Relaxed structures from a DFT study of a vacancy of O next to a vacancy of O in GeO2 (P3121)

They can include metastable forms and reference structures, such as a clean host or a free molecule. Learned potentials proposed many of the starting structures, and made any amorphous part.

A periodic cell (Ge42O82), relaxed in HSE06:
124
Lattice="-2.533 4.3873 -11.3955 12.6649 -4.3873 0 -10.1319 -8.7745 0" pbc="T T T"
Ge -1.155 -2.224 -11.281
Ge 1.429 -6.774 -11.168
O -9.322 -4.851 -10.885
O -4.309 -4.84 -10.87
O -6.858 -0.463 -10.863
O 3.274 -0.457 -10.872
O 8.402 -0.475 -10.844
O -1.711 -0.669 -10.737
O 0.697 -5.341 -10.5
O -3.86 -7.497 -10.141
O -3.761 1.225 -10.123
O 1.276 1.29 -10.056
O -1.282 -3.407 -9.995
O -6.314 -3.072 -10.022
O 3.842 -3.046 -10.028
Ge -10.433 -4.234 -9.669
Ge -5.292 -4.375 -9.503
Ge 4.858 -4.346 -9.491
Ge -2.731 -0.022 -9.487
Ge 2.296 -0.001 -9.502
Ge 7.388 0.087 -9.542
Ge -0.302 -4.653 -9.238
O -6.317 -5.665 -8.957
O -1.31 3.24 -9.043
O 3.812 -5.602 -8.907
O -3.794 -1.253 -8.874
O 1.275 -1.289 -8.937
O 6.409 -1.18 -8.881
O -1.69 -7.969 -8.362
O -4.256 -3.926 -8.17
O 5.897 -3.867 -8.178
O -9.488 -3.813 -8.246
O 3.304 0.471 -8.159
O -1.743 0.58 -8.188
O 0.797 -3.931 -8.077
Ge -1.116 -6.45 -7.712
Ge -1.148 2.137 -7.692
Ge -6.219 -6.771 -7.613
Ge 3.881 -6.753 -7.601
Ge -3.701 -2.39 -7.562
Ge 1.388 -2.382 -7.586
Ge 6.485 -2.344 -7.59
O 0.487 1.872 -7.15
O -4.577 -6.995 -7.086
O 0.443 -6.954 -7.056
O -7.155 -2.671 -7.067
O 3.033 -2.6 -7.064
O 8.127 -2.58 -7.073
O -2.061 -2.619 -7.028
O 0.516 -10.453 -6.286
O -2.088 -5.964 -6.338
O -7.112 -6.167 -6.244
O 3.011 -6.193 -6.199
O -4.633 -1.812 -6.211
O 0.487 -1.759 -6.226
O 5.572 -1.782 -6.218
Ge -8.761 -6.391 -5.738
Ge 1.368 -6.429 -5.675
Ge 6.39 -6.438 -5.693
Ge -3.683 -6.331 -5.743
Ge -1.14 -2.013 -5.672
Ge 3.929 -2.008 -5.694
Ge 9.031 -1.963 -5.717
O 3.317 -9.253 -5.153
O -1.748 -9.218 -5.176
O 5.75 -4.912 -5.164
O -4.365 -4.842 -5.162
O 3.336 -0.467 -5.151
O 0.801 -4.889 -5.1
O -1.746 -0.479 -5.13
O -8.872 -7.519 -4.411
O -3.716 -7.421 -4.386
O 8.943 -3.057 -4.366
O 1.271 -7.559 -4.343
O -6.375 -3.12 -4.323
O -1.236 -3.127 -4.336
O 3.798 -3.106 -4.347
Ge -2.748 -8.75 -3.829
Ge 2.336 -8.818 -3.781
Ge -5.326 -4.396 -3.776
Ge -0.206 -4.408 -3.767
Ge 4.803 -4.41 -3.789
Ge 9.921 -4.373 -3.79
Ge 2.307 -0.004 -3.825
O 8.863 -5.652 -3.267
O 1.292 -1.309 -3.28
O 6.315 -1.245 -3.302
O 1.396 -10.151 -3.179
O -6.348 -5.673 -3.195
O -1.206 -5.719 -3.221
O 3.759 -5.647 -3.151
O -6.868 -8.303 -2.45
O -4.304 -3.9 -2.454
O 5.855 -3.908 -2.494
O -1.782 -8.324 -2.441
O 3.336 -8.335 -2.443
O 0.762 -3.921 -2.405
O 10.879 -3.946 -2.4
Ge 6.426 -2.357 -1.964
Ge -6.272 -6.782 -1.851
Ge -1.147 -6.811 -1.864
Ge 3.906 -6.807 -1.855
Ge -3.697 -2.362 -1.918
Ge 1.394 -2.382 -1.91
Ge 1.427 -11.231 -1.808
O 8.08 -2.562 -1.461
O 5.562 -7.004 -1.362
O -2.058 -2.598 -1.389
O 3.026 -2.63 -1.372
O 0.461 -7.124 -1.281
O -4.623 -7.019 -1.338
O 2.991 -11.637 -1.166
O 0.492 -1.756 -0.554
O 5.561 -1.78 -0.567
O 0.48 -10.567 -0.493
O -7.193 -6.213 -0.488
O -2.07 -6.161 -0.535
O 8.086 -6.128 -0.546
O 3.014 -6.359 -0.427
Ge -1.198 -10.756 -0.068
Ge -3.708 -6.385 0.001
Ge 6.45 -6.367 -0.007
Ge -1.147 -2.009 -0.026
Ge 3.926 -2.006 -0.013

A periodic cell (Ge42O82, charge -1, net moment 1 μB), relaxed in HSE06:
124
Lattice="-2.533 4.3873 -11.3955 12.6649 -4.3873 0 -10.1319 -8.7745 0" pbc="T T T"
Ge -3.694 -6.392 -11.384
Ge 1.35 -6.398 -11.372
Ge -1.153 -2.024 -11.374
Ge 1.406 2.397 -11.388
O -6.83 -0.472 -10.855
O -1.749 -0.469 -10.86
O 8.314 -0.48 -10.903
O -9.347 -4.856 -10.832
O -4.283 -4.851 -10.829
O 0.699 -4.893 -10.803
O 3.372 -0.47 -10.839
O -3.807 -7.506 -10.055
O -3.78 1.297 -10.068
O 1.265 -7.515 -10.041
O -6.295 -3.082 -10.045
O -1.252 -3.09 -10.006
O 3.827 -3.098 -10.04
O 1.354 1.294 -10.043
Ge -10.36 -4.397 -9.489
Ge -5.288 -4.383 -9.485
Ge 4.847 -4.395 -9.497
Ge -2.749 0.013 -9.521
Ge 2.388 0.013 -9.482
Ge 7.392 0.003 -9.496
Ge -0.288 -4.435 -9.43
O 3.814 -5.682 -8.951
O -3.77 -1.289 -8.984
O 6.35 -1.301 -8.971
O -1.225 3.057 -8.961
O -6.319 -5.667 -8.941
O 1.338 -1.268 -8.948
O -1.341 -5.656 -8.833
O -1.706 -8.325 -8.195
O -9.381 -3.918 -8.131
O -4.32 -3.896 -8.114
O 0.769 -3.908 -8.138
O 5.839 -3.922 -8.144
O -1.771 0.457 -8.148
O 3.364 0.49 -8.121
Ge 3.899 -6.77 -7.591
Ge -6.168 -6.741 -7.561
Ge -3.69 -2.354 -7.614
Ge 1.387 -2.38 -7.609
Ge 6.447 -2.381 -7.612
Ge -1.149 1.984 -7.593
Ge -1.398 -6.747 -7.382
O -7.129 -2.608 -7.064
O 8.077 -2.63 -7.06
O 0.355 -6.987 -6.996
O -4.557 -6.871 -6.988
O -2.069 -2.632 -7.041
O 3.013 -2.622 -7.043
O 0.481 1.743 -7.046
O -4.593 -1.734 -6.266
O 0.477 -1.743 -6.261
O 2.978 -6.156 -6.249
O -7.136 -6.118 -6.244
O 5.551 -1.769 -6.247
O 10.618 -1.791 -6.236
Ge -8.755 -6.387 -5.694
Ge 1.338 -6.396 -5.711
Ge 6.452 -6.427 -5.686
Ge -3.522 -6.1 -5.698
Ge -1.147 -1.993 -5.703
Ge 3.921 -1.999 -5.693
Ge 8.977 -2.006 -5.703
O 3.27 -9.25 -5.156
O -1.726 -9.241 -5.158
O -1.756 -0.465 -5.15
O 5.844 -4.889 -5.136
O 0.788 -4.837 -5.143
O 3.316 -0.468 -5.138
O -3.677 -7.391 -4.416
O -6.226 -3.186 -4.401
O -1.239 -3.103 -4.359
O 8.876 -3.109 -4.354
O -8.848 -7.49 -4.347
O 1.295 -7.456 -4.318
O 3.834 -3.1 -4.345
Ge -5.15 -4.59 -4.018
Ge 2.301 -8.767 -3.792
Ge -2.752 -8.716 -3.843
Ge -0.19 -4.37 -3.786
Ge 4.86 -4.391 -3.793
Ge 9.901 -4.398 -3.798
Ge 2.322 0.009 -3.787
O -1.204 -5.687 -3.278
O 8.89 -5.702 -3.274
O 1.302 -1.3 -3.258
O 6.357 -1.248 -3.288
O 1.273 -10.058 -3.242
O 3.828 -5.671 -3.232
O -6.374 -5.642 -3.218
O -4.242 -4.006 -2.557
O -1.755 -8.305 -2.46
O 5.848 -3.881 -2.451
O 10.896 -3.915 -2.451
O -6.852 -8.301 -2.413
O 3.294 -8.308 -2.435
O 0.781 -3.905 -2.423
Ge -3.696 -2.483 -1.972
Ge 1.367 -11.158 -1.893
Ge -1.152 -6.776 -1.911
Ge 3.911 -6.779 -1.89
Ge -6.255 -6.738 -1.898
Ge 1.386 -2.366 -1.883
Ge 6.456 -2.336 -1.933
O 2.999 -11.399 -1.352
O -2.048 -2.656 -1.403
O 8.082 -2.584 -1.373
O -4.625 -7.03 -1.343
O 0.471 -7.021 -1.336
O 5.538 -7.007 -1.345
O 3.014 -2.617 -1.332
O -4.576 -10.498 -0.569
O 8.095 -6.231 -0.594
O -2.07 -6.138 -0.574
O 0.474 -10.543 -0.53
O -7.146 -6.157 -0.507
O 3.007 -6.163 -0.533
O 0.459 -1.744 -0.549
Ge -3.7 -6.392 -0.02
Ge 6.473 -6.404 -0.009
Ge -1.188 -2.003 -0.04

A periodic cell (Ge42O82), relaxed in DD-r2SCAN (33.9% exact exchange):
124
Lattice="-2.4979 4.3265 -11.2657 12.4895 -4.3265 0 -9.9916 -8.653 0" pbc="T T T"
Ge -6.15 -1.95 -11.262
Ge -1.131 -2.179 -11.149
Ge 1.414 -6.668 -11.031
O -9.196 -4.764 -10.764
O -4.267 -4.75 -10.756
O 3.214 -0.43 -10.754
O -6.775 -0.434 -10.743
O 8.279 -0.442 -10.723
O -1.698 -0.641 -10.623
O 0.668 -5.254 -10.386
O -3.821 -7.368 -10.018
O -3.718 1.232 -9.996
O -1.272 -3.338 -9.866
O -6.239 -3.006 -9.897
O 3.775 -2.983 -9.905
O 1.244 1.291 -9.931
Ge -10.303 -4.17 -9.556
Ge -5.238 -4.309 -9.393
Ge 4.77 -4.282 -9.379
Ge -2.709 -0.017 -9.377
Ge 2.245 0.002 -9.39
Ge 7.263 0.092 -9.431
Ge -0.318 -4.589 -9.125
O -6.243 -5.597 -8.859
O -1.298 3.183 -8.946
O 3.745 -5.539 -8.81
O -3.748 -1.252 -8.781
O 1.242 -1.281 -8.837
O 6.309 -1.182 -8.794
O -1.696 -7.865 -8.243
O -4.206 -3.887 -8.068
O -9.364 -3.778 -8.141
O 5.801 -3.828 -8.073
O 3.249 0.452 -8.058
O -1.729 0.562 -8.083
O 0.78 -3.889 -7.974
Ge -1.101 -6.364 -7.62
Ge -1.122 2.1 -7.602
Ge -6.127 -6.687 -7.524
Ge 3.833 -6.673 -7.511
Ge -3.641 -2.368 -7.474
Ge 1.377 -2.358 -7.496
Ge 6.402 -2.321 -7.503
O 0.498 1.844 -7.07
O -4.496 -6.893 -7.011
O 0.451 -6.853 -6.984
O -7.039 -2.634 -6.99
O -2.013 -2.579 -6.951
O 3.011 -2.56 -6.989
O 8.033 -2.534 -7.002
O 0.528 -10.3 -6.205
O -6.996 -6.078 -6.162
O -2.041 -5.877 -6.244
O 2.984 -6.105 -6.119
O -4.551 -1.783 -6.132
O 5.514 -1.75 -6.139
O 0.5 -1.732 -6.143
Ge -8.632 -6.287 -5.668
Ge -3.629 -6.227 -5.671
Ge 8.914 -1.914 -5.65
Ge 1.352 -6.326 -5.608
Ge 6.308 -6.331 -5.626
Ge -1.116 -1.967 -5.603
Ge 3.884 -1.961 -5.627
O -1.735 -9.068 -5.12
O 3.26 -9.105 -5.1
O -4.318 -4.755 -5.106
O 5.661 -4.822 -5.113
O -1.732 -0.452 -5.073
O 3.28 -0.44 -5.097
O 0.776 -4.804 -5.047
O -8.759 -7.394 -4.346
O 1.239 -7.437 -4.285
O -3.684 -7.302 -4.324
O -6.3 -3.055 -4.263
O -1.232 -3.065 -4.275
O 3.734 -3.043 -4.289
O 8.805 -2.995 -4.311
Ge -2.731 -8.626 -3.782
Ge 2.258 -0.002 -3.777
Ge 2.285 -8.695 -3.736
Ge -5.272 -4.33 -3.729
Ge -0.222 -4.344 -3.721
Ge 4.717 -4.348 -3.747
Ge 9.764 -4.306 -3.744
O 6.212 -1.243 -3.27
O -1.201 -5.654 -3.188
O -6.274 -5.606 -3.162
O 8.726 -5.584 -3.235
O 1.263 -1.305 -3.246
O 1.361 -10.022 -3.147
O 3.694 -5.587 -3.125
O 5.759 -3.87 -2.456
O -6.783 -8.202 -2.41
O -1.772 -8.222 -2.403
O 3.279 -8.235 -2.406
O -4.255 -3.857 -2.415
O 0.742 -3.881 -2.368
O 10.714 -3.902 -2.362
Ge 1.382 -2.36 -1.886
Ge -3.64 -2.337 -1.893
Ge 6.341 -2.338 -1.941
Ge 1.411 -11.085 -1.782
Ge -6.182 -6.698 -1.826
Ge -1.126 -6.729 -1.839
Ge 3.86 -6.725 -1.835
O 7.983 -2.528 -1.453
O 5.504 -6.903 -1.354
O -2.013 -2.555 -1.376
O 3.004 -2.591 -1.361
O 0.471 -7.028 -1.268
O -4.545 -6.916 -1.327
O 2.966 -11.473 -1.155
O 5.503 -1.754 -0.551
O 0.485 -10.416 -0.477
O -7.078 -6.123 -0.47
O -2.025 -6.071 -0.519
O 7.991 -6.035 -0.529
O 0.503 -1.727 -0.539
O 2.99 -6.269 -0.416
Ge -1.181 -10.587 -0.07
Ge 6.367 -6.259 -0.005
Ge -1.124 -1.96 -0.023
Ge 3.88 -1.963 -0.009

A periodic cell (Ge42O82, charge -1, net moment 1 μB), relaxed in DD-r2SCAN (33.9% exact exchange):
124
Lattice="-2.4979 4.3265 -11.2657 12.4895 -4.3265 0 -9.9916 -8.653 0" pbc="T T T"
Ge -3.64 -6.287 -11.254
Ge 1.399 2.382 -11.256
Ge 1.33 -6.296 -11.241
Ge -1.134 -1.988 -11.238
O 8.183 -0.457 -10.793
O -9.227 -4.77 -10.712
O -4.235 -4.764 -10.712
O 0.664 -4.816 -10.678
O -1.738 -0.451 -10.742
O -6.751 -0.449 -10.741
O 3.326 -0.448 -10.719
O -3.745 1.295 -9.952
O -3.77 -7.385 -9.934
O 1.233 -7.398 -9.92
O -6.225 -3.024 -9.925
O -1.254 -3.037 -9.877
O 3.759 -3.042 -9.918
O 1.336 1.296 -9.919
Ge -10.237 -4.339 -9.38
Ge -5.234 -4.318 -9.376
Ge 4.76 -4.337 -9.388
Ge -2.733 0.015 -9.415
Ge 2.351 0.017 -9.369
Ge 7.27 0.004 -9.393
Ge -0.312 -4.379 -9.31
O 3.75 -5.623 -8.854
O -3.736 -1.282 -8.889
O 1.316 -1.26 -8.85
O 6.25 -1.3 -8.881
O -1.22 2.993 -8.868
O -6.242 -5.601 -8.842
O -1.351 -5.593 -8.718
O -1.698 -8.23 -8.096
O -9.266 -3.883 -8.027
O -4.272 -3.852 -8.015
O 0.745 -3.867 -8.034
O 5.747 -3.885 -8.046
O -1.762 0.432 -8.049
O 3.322 0.471 -8.017
Ge -6.071 -6.653 -7.467
Ge 3.848 -6.693 -7.501
Ge 1.375 -2.358 -7.522
Ge 6.364 -2.362 -7.529
Ge -3.63 -2.331 -7.528
Ge -1.128 1.939 -7.507
Ge -1.391 -6.676 -7.282
O -7.018 -2.579 -6.983
O -2.019 -2.587 -6.971
O 2.99 -2.585 -6.969
O 7.983 -2.596 -6.99
O 0.49 1.715 -6.972
O 0.349 -6.887 -6.924
O -4.47 -6.757 -6.911
O 2.944 -6.071 -6.173
O -7.024 -6.03 -6.163
O 10.487 -1.768 -6.158
O -4.511 -1.71 -6.186
O 0.489 -1.714 -6.182
O 5.493 -1.743 -6.171
Ge -8.632 -6.284 -5.628
Ge 1.315 -6.292 -5.648
Ge 6.371 -6.33 -5.617
Ge -3.454 -5.978 -5.635
Ge 3.875 -1.954 -5.628
Ge 8.858 -1.968 -5.64
Ge -1.124 -1.946 -5.638
O -1.712 -9.097 -5.111
O 3.208 -9.106 -5.103
O 0.759 -4.75 -5.093
O 5.751 -4.812 -5.079
O -1.745 -0.437 -5.1
O 3.263 -0.442 -5.083
O -3.627 -7.254 -4.365
O -8.743 -7.372 -4.291
O 1.256 -7.338 -4.265
O -6.142 -3.136 -4.341
O 8.735 -3.052 -4.298
O -1.229 -3.032 -4.296
O 3.77 -3.04 -4.289
Ge -5.097 -4.545 -3.99
Ge -2.73 -8.585 -3.808
Ge 9.741 -4.338 -3.755
Ge 2.243 -8.645 -3.748
Ge -0.205 -4.302 -3.74
Ge 4.773 -4.329 -3.746
Ge 2.271 0.011 -3.742
O 6.254 -1.232 -3.264
O 1.236 -9.935 -3.211
O -6.304 -5.583 -3.193
O -1.196 -5.619 -3.243
O 3.76 -5.605 -3.196
O 8.752 -5.644 -3.249
O 1.274 -1.298 -3.228
O -4.19 -3.983 -2.54
O -6.775 -8.198 -2.374
O -1.743 -8.203 -2.431
O 3.229 -8.209 -2.4
O 0.767 -3.868 -2.388
O 10.729 -3.879 -2.416
O 5.758 -3.834 -2.418
Ge -3.644 -2.476 -1.961
Ge 1.349 -11.018 -1.871
Ge -6.169 -6.653 -1.873
Ge -1.129 -6.694 -1.888
Ge 3.857 -6.701 -1.865
Ge 1.375 -2.346 -1.86
Ge 6.373 -2.305 -1.918
O -2.009 -2.627 -1.401
O 7.987 -2.54 -1.369
O 2.971 -11.241 -1.344
O -4.55 -6.931 -1.336
O 0.479 -6.931 -1.322
O 5.473 -6.911 -1.335
O 2.99 -2.579 -1.318
O -4.492 -10.343 -0.559
O 7.998 -6.162 -0.588
O -2.027 -6.053 -0.56
O 0.484 -10.398 -0.512
O -7.038 -6.061 -0.494
O 2.98 -6.084 -0.512
O 0.463 -1.718 -0.539
Ge -3.645 -6.29 -0.021
Ge 6.389 -6.305 -0.008
Ge -1.173 -1.963 -0.047

A periodic cell (Ge42O82), relaxed in r2SCAN:
124
Lattice="-2.4937 4.3191 -11.3492 12.4683 -4.3191 0 -9.9746 -8.6383 0" pbc="T T T"
Ge -1.125 -2.156 -11.237
Ge 1.419 -6.627 -11.121
O -9.177 -4.717 -10.863
O -4.264 -4.697 -10.861
O 3.206 -0.392 -10.856
O -6.763 -0.391 -10.85
O 8.265 -0.399 -10.832
O -1.689 -0.581 -10.743
O 0.676 -5.163 -10.521
O -3.83 -7.317 -10.044
O 3.73 -2.961 -9.954
O -3.757 1.254 -10.036
O 1.202 1.307 -9.976
O -1.315 -3.293 -9.911
O -6.263 -2.977 -9.946
Ge -10.292 -4.158 -9.612
Ge -5.241 -4.3 -9.46
Ge 4.748 -4.281 -9.451
Ge 2.228 0 -9.458
Ge 7.24 0.082 -9.497
Ge -2.713 -0.012 -9.45
Ge -0.332 -4.574 -9.208
O -1.327 3.155 -9.029
O -6.272 -5.603 -8.944
O 3.699 -5.56 -8.908
O -3.771 -1.276 -8.885
O 1.198 -1.298 -8.924
O 6.247 -1.212 -8.9
O -1.683 -7.931 -8.256
O -9.335 -3.825 -8.165
O -4.194 -3.923 -8.104
O 5.786 -3.872 -8.105
O 3.244 0.409 -8.093
O -1.725 0.518 -8.113
O 0.777 -3.921 -8.005
Ge -1.097 -6.382 -7.679
Ge -1.115 2.085 -7.65
Ge -6.114 -6.685 -7.577
Ge 3.837 -6.671 -7.564
Ge 6.389 -2.33 -7.564
Ge -3.624 -2.371 -7.536
Ge 1.375 -2.362 -7.548
O -4.455 -6.907 -7.085
O 0.491 -6.867 -7.067
O -6.984 -2.643 -7.066
O 3.037 -2.581 -7.063
O 8.051 -2.539 -7.088
O 0.53 1.812 -7.133
O -1.969 -2.589 -7.032
O -1.998 -5.868 -6.258
O 0.559 -10.267 -6.22
O -6.949 -6.05 -6.179
O -4.5 -1.746 -6.161
O 0.535 -1.702 -6.16
O 5.536 -1.726 -6.164
O 3.018 -6.068 -6.142
Ge -8.612 -6.27 -5.7
Ge 1.358 -6.301 -5.657
Ge 6.314 -6.306 -5.669
Ge -3.618 -6.217 -5.711
Ge 3.88 -1.954 -5.668
Ge 8.896 -1.901 -5.694
Ge -1.11 -1.948 -5.644
O -1.738 -9.008 -5.185
O 3.256 -9.048 -5.157
O 5.664 -4.768 -5.173
O -4.301 -4.707 -5.172
O 3.273 -0.403 -5.156
O 0.774 -4.749 -5.117
O -1.732 -0.403 -5.139
O -8.776 -7.36 -4.339
O 1.203 -7.397 -4.295
O -3.725 -7.275 -4.325
O -6.313 -3.028 -4.276
O -1.27 -3.035 -4.283
O 3.695 -3.023 -4.295
O 8.738 -2.971 -4.322
Ge 2.266 -8.676 -3.764
Ge -2.738 -8.613 -3.807
Ge -5.266 -4.325 -3.762
Ge -0.235 -4.335 -3.754
Ge 4.703 -4.345 -3.773
Ge 9.733 -4.294 -3.773
Ge 2.247 -0.005 -3.798
O 8.677 -5.594 -3.282
O 1.224 -1.323 -3.286
O 6.171 -1.266 -3.31
O 1.305 -10.018 -3.202
O -1.24 -5.663 -3.247
O -6.293 -5.621 -3.221
O 3.654 -5.606 -3.179
O 3.267 -8.27 -2.392
O -6.761 -8.234 -2.401
O -1.766 -8.247 -2.399
O -4.242 -3.895 -2.411
O 0.74 -3.92 -2.366
O 5.75 -3.911 -2.442
O 10.692 -3.929 -2.359
Ge -1.119 -6.72 -1.858
Ge 1.384 -2.372 -1.897
Ge -3.63 -2.343 -1.907
Ge 6.335 -2.349 -1.947
Ge 1.41 -11.065 -1.801
Ge -6.16 -6.695 -1.845
Ge 3.858 -6.728 -1.85
O 8.001 -2.56 -1.471
O -4.496 -6.925 -1.365
O 5.529 -6.916 -1.388
O -1.977 -2.578 -1.409
O 3.033 -2.615 -1.391
O 0.508 -7.026 -1.312
O 2.998 -11.456 -1.2
O -4.447 -10.372 -0.525
O 0.516 -10.374 -0.454
O -7.028 -6.073 -0.464
O -1.984 -6.032 -0.502
O 8.01 -6.005 -0.51
O 0.537 -1.719 -0.512
O 3.023 -6.24 -0.394
Ge -1.175 -10.558 -0.064
Ge -3.637 -6.255 0.001
Ge 6.359 -6.243 -0.004
Ge -1.121 -1.951 -0.021
Ge 3.876 -1.954 -0.005

A periodic cell (Ge42O82, charge -1, net moment 1 μB), relaxed in r2SCAN:
124
Lattice="-2.4937 4.3191 -11.3492 12.4683 -4.3191 0 -9.9746 -8.6383 0" pbc="T T T"
Ge -3.624 -6.271 -11.332
Ge 1.342 -6.271 -11.33
Ge -1.122 -1.975 -11.324
Ge 1.394 2.386 -11.339
O 8.176 -0.412 -10.89
O 0.682 -4.753 -10.793
O -9.214 -4.718 -10.817
O -4.224 -4.716 -10.815
O -6.739 -0.407 -10.848
O -1.735 -0.41 -10.847
O 3.304 -0.4 -10.825
O -3.792 -7.352 -9.974
O 1.195 -7.356 -9.969
O -6.252 -3.001 -9.976
O 3.716 -3.012 -9.97
O -3.774 1.313 -9.998
O 1.276 1.312 -9.967
O -1.279 -3.011 -9.93
Ge 4.741 -4.326 -9.462
Ge -2.737 0.016 -9.482
Ge 7.254 0.003 -9.454
Ge -0.31 -4.374 -9.391
Ge -10.231 -4.324 -9.449
Ge -5.237 -4.314 -9.447
Ge 2.317 0.015 -9.44
O -3.767 -1.296 -8.971
O 6.204 -1.317 -8.969
O -1.256 2.976 -8.958
O -6.266 -5.617 -8.932
O 3.703 -5.627 -8.948
O 1.262 -1.282 -8.943
O -1.361 -5.622 -8.834
O -1.684 -8.265 -8.124
O -9.25 -3.911 -8.062
O 0.749 -3.909 -8.07
O 5.737 -3.919 -8.083
O -1.754 0.394 -8.085
O 3.296 0.424 -8.052
O -4.267 -3.887 -8.049
Ge 3.849 -6.683 -7.561
Ge 1.375 -2.367 -7.578
Ge 6.357 -2.366 -7.584
Ge -3.621 -2.337 -7.581
Ge -1.121 1.934 -7.563
Ge -6.06 -6.661 -7.528
Ge -1.359 -6.672 -7.341
O -6.965 -2.584 -7.07
O 8.002 -2.617 -7.06
O 0.526 1.699 -7.05
O 0.411 -6.913 -7.009
O -4.434 -6.801 -6.989
O -1.982 -2.615 -7.045
O 3.02 -2.601 -7.049
O 0.528 -10.377 -6.179
O -6.974 -5.993 -6.186
O 2.988 -6.029 -6.19
O -4.465 -1.705 -6.193
O 0.522 -1.696 -6.201
O 5.517 -1.718 -6.192
Ge -8.609 -6.262 -5.67
Ge 1.331 -6.277 -5.691
Ge 6.357 -6.301 -5.658
Ge -3.454 -5.979 -5.675
Ge 8.847 -1.952 -5.68
Ge -1.119 -1.939 -5.679
Ge 3.871 -1.941 -5.671
O -1.709 -9.037 -5.168
O 3.209 -9.045 -5.164
O 0.742 -4.711 -5.168
O -1.743 -0.4 -5.163
O 3.253 -0.398 -5.15
O 5.745 -4.746 -5.15
O -3.682 -7.244 -4.367
O -8.767 -7.34 -4.301
O 1.23 -7.299 -4.266
O -6.196 -3.098 -4.341
O -1.271 -3.016 -4.305
O 3.723 -3.012 -4.296
O 8.69 -3.021 -4.302
Ge -5.108 -4.514 -4.014
Ge -2.744 -8.579 -3.827
Ge 2.237 -8.629 -3.773
Ge -0.216 -4.3 -3.77
Ge 4.756 -4.318 -3.777
Ge 9.717 -4.329 -3.782
Ge 2.255 0.011 -3.772
O 1.202 -9.935 -3.259
O -1.231 -5.634 -3.294
O 3.722 -5.62 -3.255
O 8.697 -5.646 -3.292
O 1.231 -1.315 -3.278
O 6.209 -1.266 -3.303
O -6.333 -5.592 -3.245
O -4.208 -4.001 -2.511
O -6.759 -8.229 -2.372
O -1.744 -8.232 -2.42
O 3.231 -8.237 -2.389
O 0.771 -3.905 -2.389
O 5.745 -3.877 -2.405
O 10.721 -3.914 -2.411
Ge -3.639 -2.468 -1.963
Ge 1.355 -11.007 -1.885
Ge -6.148 -6.653 -1.896
Ge -1.123 -6.695 -1.901
Ge 3.862 -6.695 -1.882
Ge 1.377 -2.351 -1.878
Ge 6.367 -2.321 -1.92
O 3.005 -11.241 -1.38
O -4.502 -6.944 -1.377
O 0.516 -6.941 -1.358
O 5.507 -6.917 -1.375
O -1.973 -2.637 -1.429
O 3.021 -2.595 -1.359
O 8.009 -2.569 -1.392
O 8.02 -6.106 -0.557
O 0.52 -10.359 -0.493
O -4.451 -10.313 -0.528
O -6.981 -6.034 -0.478
O -1.987 -6.021 -0.538
O 3.013 -6.043 -0.5
O 0.499 -1.699 -0.519
Ge -3.635 -6.272 -0.024
Ge 6.381 -6.276 -0.007
Ge -1.165 -1.949 -0.044
